Relaxed surfaces of Zr2N3Sc (P63mc)

Miller indices refer to the conventional cell with roughly a = 3.2 Å, c = 16.1 Å. A slab's termination, or an adsorbate's site, needn't be the most stable one. Unless it was free, the lattice is the bulk crystal's, which may come from another functional.

A (10-10) slab (24 N, 8 Sc and 16 Zr atoms), relaxed in r2SCAN:
48
Lattice="3.2107 0 0 0 15.9089 0 0 0 28.9027" pbc="T T F"
Zr 0 15.907 7.778
N 1.605 14.47 8.433
N 1.605 1.38 8.487
Sc 0 2.596 9.455
Zr 0 13.306 9.477
N 1.605 3.95 10.306
N 1.605 11.977 10.345
Zr 1.605 0 10.361
Zr 0 5.178 11.246
N 0 14.483 11.247
N 0 1.395 11.256
Sc 0 10.682 11.314
N 1.605 6.51 12.025
N 1.605 9.407 12.137
Sc 1.605 2.596 12.169
Zr 1.605 13.265 12.236
Zr 0 7.962 12.903
N 0 3.979 13.011
Zr 0 0.002 13.134
N 0 11.923 13.081
N 1.605 1.387 14.037
Zr 1.605 5.319 13.95
Sc 1.605 10.587 14.002
N 1.605 14.539 14.086
N 0 6.585 14.817
Sc 0 2.633 14.901
N 0 9.342 14.866
Zr 0 13.274 14.952
N 1.605 3.969 15.821
Zr 1.605 7.956 15.769
N 1.605 11.933 15.892
Zr 1.605 0.007 15.999
Zr 0 5.31 16.666
Sc 0 10.551 16.734
N 0 1.452 16.766
N 0 14.464 16.878
Sc 1.605 2.728 17.589
N 1.605 9.349 17.647
N 1.605 6.528 17.656
Zr 1.605 13.132 17.657
Zr 0 7.954 18.542
N 0 4.023 18.558
N 0 11.904 18.596
Zr 1.605 5.351 19.426
Sc 1.605 10.551 19.448
N 0 9.335 20.416
N 0 6.516 20.47
Zr 1.605 7.952 21.125

A (10-14) slab (30 N, 10 Sc and 20 Zr atoms), relaxed in r2SCAN with the first 16 atoms held:
60
Lattice="3.2107 0 0 0 19.4112 0 0 0 25.6117" pbc="T T F"
N 1.605 2.706 11.244
Sc 0 17.308 11.275
Zr 1.605 0.634 12.058
N 0 15.248 12.097
Zr 0 3.33 12.811
Sc 0 6.541 12.794
N 1.605 8.19 12.817
Zr 0 9.809 12.817
N 1.605 11.349 12.763
Zr 0 13.035 12.811
N 1.605 17.896 12.817
N 1.605 5.012 12.856
N 0 1.112 13.523
Sc 1.605 15.715 13.554
Zr 0 18.452 14.337
N 1.605 13.655 14.376
Zr 1.605 3.779 7.649
N 0 18.073 7.731
N 1.605 14.517 8.111
N 1.605 1.834 8.329
Zr 0 6.581 8.334
N 1.605 8.187 8.321
Sc 0 9.742 8.345
N 1.605 11.377 8.278
Zr 0 13.009 8.316
Zr 0 16.201 8.342
Sc 1.605 18.897 8.7
N 0 4.288 8.988
Zr 0 2.142 9.745
N 1.605 16.773 9.827
Zr 1.605 4.917 10.531
N 0 9.784 10.52
Zr 1.605 11.411 10.543
N 0 12.945 10.454
N 0 0.089 10.56
N 0 6.612 10.554
Sc 1.605 8.139 10.562
Zr 1.605 14.602 10.552
Sc 1.605 4.944 15.049
Zr 1.605 1.767 15.058
N 0 3.434 15.142
N 0 6.593 15.125
Zr 1.605 8.246 15.082
N 0 9.8 15.072
Zr 1.605 11.478 15.103
N 0 16.345 15.089
Sc 0 14.247 15.828
N 1.605 18.949 15.807
N 0 12.124 16.675
Zr 1.605 16.794 16.899
N 1.605 14.658 17.22
Zr 0 0.217 17.261
Sc 0 3.39 17.287
N 1.605 5.026 17.34
Zr 0 6.591 17.259
Zr 0 9.783 17.3
N 1.605 1.829 17.406
N 1.605 8.174 17.402
Sc 1.605 12.75 17.897
N 0 17.676 17.892

A (10-18) slab (42 N, 14 Sc and 28 Zr atoms), relaxed in r2SCAN with the first 28 atoms held:
84
Lattice="3.2107 0 0 0 27.3478 0 0 0 26.4545" pbc="T T F"
N 1.605 1.672 11.406
Zr 1.605 8.47 11.351
N 0 9.94 11.813
Sc 0 3.135 11.857
N 1.605 4.683 12.428
Zr 1.605 11.514 12.421
Sc 1.605 16.055 12.397
N 1.605 18.356 12.428
Zr 1.605 20.636 12.429
N 1.605 22.86 12.353
Zr 1.605 25.188 12.421
N 1.605 13.839 12.484
Zr 0 6.208 12.968
N 0 26.759 13.024
N 1.605 7.679 13.431
Sc 1.605 0.873 13.475
N 0 2.421 14.046
Zr 0 9.252 14.038
Sc 0 13.793 14.014
N 0 16.095 14.046
Zr 0 18.374 14.047
N 0 20.599 13.97
Zr 0 22.926 14.038
N 0 11.577 14.102
Zr 1.605 3.947 14.586
N 1.605 24.497 14.641
N 0 5.417 15.048
Sc 0 25.959 15.092
N 0 2.365 7.612
N 0 25.438 7.6
N 0 11.803 7.748
Zr 0 0.184 7.75
Zr 0 4.511 7.759
N 1.605 6.099 8.152
Zr 1.605 13.059 8.161
N 0 14.71 8.534
Sc 0 7.543 8.699
Zr 1.605 24.953 8.815
N 1.605 0.018 9.121
Zr 1.605 2.387 9.208
N 1.605 9.113 9.199
Zr 1.605 16.099 9.253
N 1.605 18.306 9.332
Sc 1.605 20.507 9.35
N 1.605 22.761 9.296
Zr 0 10.676 9.464
N 0 3.957 9.845
N 1.605 12.213 10.129
Sc 1.605 5.381 10.287
N 0 25.106 10.649
Zr 0 22.93 10.725
Zr 0 0.08 10.828
N 0 6.931 10.794
Zr 0 13.816 10.844
Sc 0 18.298 10.766
N 0 20.581 10.754
N 0 16.135 10.869
Sc 1.605 11.546 15.628
N 1.605 18.334 15.604
Zr 1.605 20.68 15.638
N 1.605 0.147 15.696
Zr 1.605 7.022 15.696
N 1.605 13.806 15.707
Zr 1.605 16.05 15.74
N 1.605 9.333 15.8
Zr 0 1.691 16.182
N 0 22.232 16.352
N 1.605 3.157 16.632
Sc 1.605 23.822 16.717
N 0 11.634 17.144
N 0 16.184 17.142
Sc 0 9.465 17.226
Zr 0 13.666 17.206
Zr 0 18.342 17.177
Zr 0 4.715 17.255
N 0 25.328 17.253
N 0 7.075 17.441
Zr 1.605 26.823 17.727
N 1.605 19.866 17.902
Sc 0 21.201 18.212
N 0 0.925 18.366
Zr 1.605 2.549 18.748
N 1.605 4.74 18.815
Sc 1.605 6.778 18.791

A (10-11) slab (24 N, 8 Sc and 16 Zr atoms), relaxed in r2SCAN with the first 24 atoms held:
48
Lattice="3.2107 0 0 1.6053 16.1501 0 0 0 28.9089" pbc="T T F"
Zr 3.211 4.592 12.067
N 1.605 11.28 12.295
Sc 1.605 1.781 12.516
Sc 3.211 9.776 12.973
Zr 1.605 15.189 12.978
N 1.605 5.646 13.192
N 3.211 13.641 13.648
N 3.211 2.966 13.664
N 1.605 8.417 13.676
N 1.605 0.262 14.133
Zr 3.211 6.875 14.348
Zr 1.605 12.268 14.349
Zr 1.605 4.113 14.806
N 3.211 10.802 15.034
Sc 3.211 1.302 15.255
Sc 1.605 9.298 15.712
Zr 3.211 14.71 15.717
N 3.211 5.167 15.931
N 1.605 2.487 16.403
N 3.211 7.938 16.415
N 1.605 13.162 16.387
N 1.605 15.934 16.872
Zr 1.605 6.396 17.087
Zr 3.211 11.789 17.088
Zr 1.605 16.14 7.755
N 3.211 14.595 8.134
N 1.605 1.227 8.701
Zr 1.605 13.249 8.94
N 3.211 11.779 9.578
Sc 3.211 2.269 9.881
Sc 1.605 10.309 10.329
Zr 3.211 15.672 10.278
N 3.211 8.89 10.94
N 1.605 14.093 10.886
N 1.605 3.417 11.002
N 3.211 0.745 11.407
Zr 3.211 12.72 11.64
Zr 1.605 7.475 11.686
Zr 3.211 3.639 17.528
N 1.605 10.37 17.795
Sc 1.605 0.907 17.923
Sc 3.211 8.849 18.383
N 1.605 4.703 18.706
N 3.211 2.047 19.088
N 1.605 7.465 19.187
Zr 3.211 5.971 19.72
Zr 1.605 3.294 20.282
N 3.211 4.363 21.074

A (10-14) slab (30 N, 10 Sc and 20 Zr atoms), relaxed in r2SCAN with the first 22 atoms held:
60
Lattice="3.2107 0 0 0 19.4112 0 0 0 25.7276" pbc="T T F"
N 0 12.062 11.391
Zr 1.605 16.859 11.352
Zr 0 0.143 12.106
Sc 0 3.354 12.089
N 1.605 5.004 12.111
Zr 0 6.622 12.112
N 1.605 8.163 12.058
Zr 0 9.849 12.106
N 1.605 14.71 12.111
N 1.605 1.825 12.151
Sc 1.605 12.529 12.848
N 0 17.337 12.817
Zr 0 15.266 13.631
N 1.605 10.469 13.67
N 0 6.57 14.337
N 0 0.232 14.43
Sc 1.605 1.761 14.368
N 0 3.411 14.39
Zr 1.605 5.029 14.391
Zr 1.605 8.256 14.385
N 0 13.116 14.39
Zr 1.605 17.962 14.385
N 1.605 11.288 7.414
N 1.605 4.932 7.617
Sc 0 6.46 7.647
N 1.605 8.145 7.577
Zr 0 9.735 7.614
Zr 0 12.845 7.662
Zr 0 3.273 7.776
N 1.605 17.707 7.77
N 0 1.256 8.396
Sc 1.605 15.812 8.374
Zr 0 18.523 8.737
N 1.605 13.599 9.071
N 0 9.728 9.739
N 0 6.575 9.807
Zr 1.605 11.412 9.841
N 0 16.237 9.836
Zr 1.605 1.734 9.859
N 0 3.457 9.923
Sc 1.605 4.942 9.877
Zr 1.605 8.173 9.852
N 1.605 18.938 10.525
Sc 0 14.115 10.569
N 1.605 15.796 15.112
Sc 0 11.01 15.178
Zr 1.605 13.706 15.903
N 0 8.895 15.958
Sc 0 0.152 16.585
N 1.605 1.804 16.641
Zr 0 3.338 16.55
N 1.605 4.831 16.615
Zr 0 16.383 16.598
N 1.605 11.586 16.678
N 1.605 18.02 16.72
Zr 0 6.69 16.846
N 0 14.233 17.336
Sc 1.605 9.36 17.369
N 1.605 7.409 17.883
Zr 0 12.327 18.097

A (10-15) slab (30 N, 10 Sc and 20 Zr atoms), relaxed in r2SCAN with the first 22 atoms held:
60
Lattice="3.2107 0 0 1.6053 21.1277 0 0 0 25.4618" pbc="T T F"
N 3.211 5.824 10.86
Sc 1.605 7.351 10.963
N 1.605 1.876 11.102
N 3.211 8.989 11.163
N 1.605 16.083 11.209
Zr 1.605 10.598 11.338
N 3.211 12.135 11.451
Zr 1.605 13.806 11.681
Zr 3.211 20.856 11.687
N 3.211 18.638 12.21
Zr 3.211 2.327 12.728
Sc 3.211 16.39 12.708
N 1.605 3.995 12.954
Sc 3.211 5.521 13.057
N 3.211 0.046 13.196
N 1.605 7.159 13.257
N 3.211 14.253 13.302
Zr 3.211 8.768 13.432
N 1.605 10.305 13.545
Zr 3.211 11.976 13.774
Zr 1.605 19.027 13.781
N 1.605 16.808 14.304
Zr 1.605 3.268 7.618
N 1.605 1.187 8.103
Zr 3.211 6.012 8.623
Sc 3.211 19.971 8.706
N 1.605 7.656 8.769
N 3.211 3.679 9.004
Sc 3.211 9.19 8.97
N 1.605 10.861 9.088
N 3.211 17.838 9.208
Zr 3.211 12.478 9.328
N 1.605 14.062 9.253
Zr 3.211 1.478 9.517
Zr 3.211 15.686 9.632
N 1.605 20.384 10.059
Zr 1.605 4.133 10.627
Sc 1.605 18.193 10.61
Zr 1.605 0.539 14.783
Sc 1.605 14.645 14.862
N 3.211 2.181 15.057
Sc 1.605 3.704 15.14
N 3.211 19.364 15.286
N 3.211 5.328 15.389
N 1.605 12.438 15.429
Zr 1.605 6.962 15.511
N 3.211 8.488 15.619
Zr 1.605 10.191 15.898
Zr 3.211 17.047 16.16
N 3.211 14.889 16.276
Sc 3.211 12.794 16.752
Zr 1.605 19.866 16.808
N 1.605 0.348 17.126
Sc 3.211 1.902 17.18
N 1.605 17.856 17.223
N 1.605 3.567 17.428
N 3.211 10.57 17.358
Zr 3.211 5.128 17.515
N 1.605 6.691 17.781
Zr 3.211 8.453 17.819

A (10-15) slab (30 N, 10 Sc and 20 Zr atoms), relaxed in r2SCAN with the first 22 atoms held:
60
Lattice="3.2107 0 0 1.6053 21.1277 0 0 0 24.9458" pbc="T T F"
N 3.211 3.706 10.579
N 1.605 10.818 10.641
N 3.211 17.913 10.686
Zr 3.211 12.427 10.816
N 1.605 13.964 10.928
Zr 3.211 1.558 11.165
Zr 3.211 15.636 11.158
N 1.605 20.467 11.687
Zr 1.605 4.157 12.205
Sc 1.605 18.22 12.185
N 3.211 5.824 12.431
Sc 1.605 7.351 12.534
N 1.605 1.876 12.673
N 3.211 8.989 12.734
N 1.605 16.083 12.78
Zr 1.605 10.598 12.909
N 3.211 12.135 13.022
Zr 1.605 13.806 13.252
Zr 3.211 20.856 13.258
N 3.211 18.638 13.781
Zr 3.211 2.327 14.298
Sc 3.211 16.39 14.279
N 3.211 2.645 7.696
Sc 3.211 0.692 8.22
Zr 1.605 7.722 8.239
N 3.211 9.434 8.277
Sc 1.605 10.949 8.463
N 1.605 5.624 8.616
N 3.211 12.669 8.572
Zr 1.605 3.441 8.722
N 3.211 15.861 8.735
N 1.605 19.58 8.711
Zr 1.605 14.28 8.8
Zr 1.605 17.501 9.118
N 1.605 1.059 9.581
Zr 3.211 5.961 10.137
Sc 3.211 19.999 10.091
N 1.605 7.678 10.387
Sc 3.211 9.17 10.501
N 1.605 3.978 14.565
Sc 3.211 5.501 14.601
N 3.211 0.083 14.792
N 1.605 7.138 14.881
N 3.211 14.24 14.93
Zr 3.211 8.772 14.979
N 1.605 10.285 15.088
Zr 3.211 11.977 15.343
Zr 1.605 19.038 15.341
N 1.605 16.813 15.873
Zr 1.605 0.506 16.328
Sc 1.605 14.443 16.384
N 3.211 2.146 16.626
Sc 1.605 3.708 16.684
N 1.605 12.342 16.826
N 3.211 19.37 16.823
N 3.211 5.37 16.918
Zr 1.605 6.928 16.992
N 3.211 8.498 17.255
Zr 1.605 10.244 17.287
Zr 3.211 17.376 17.335
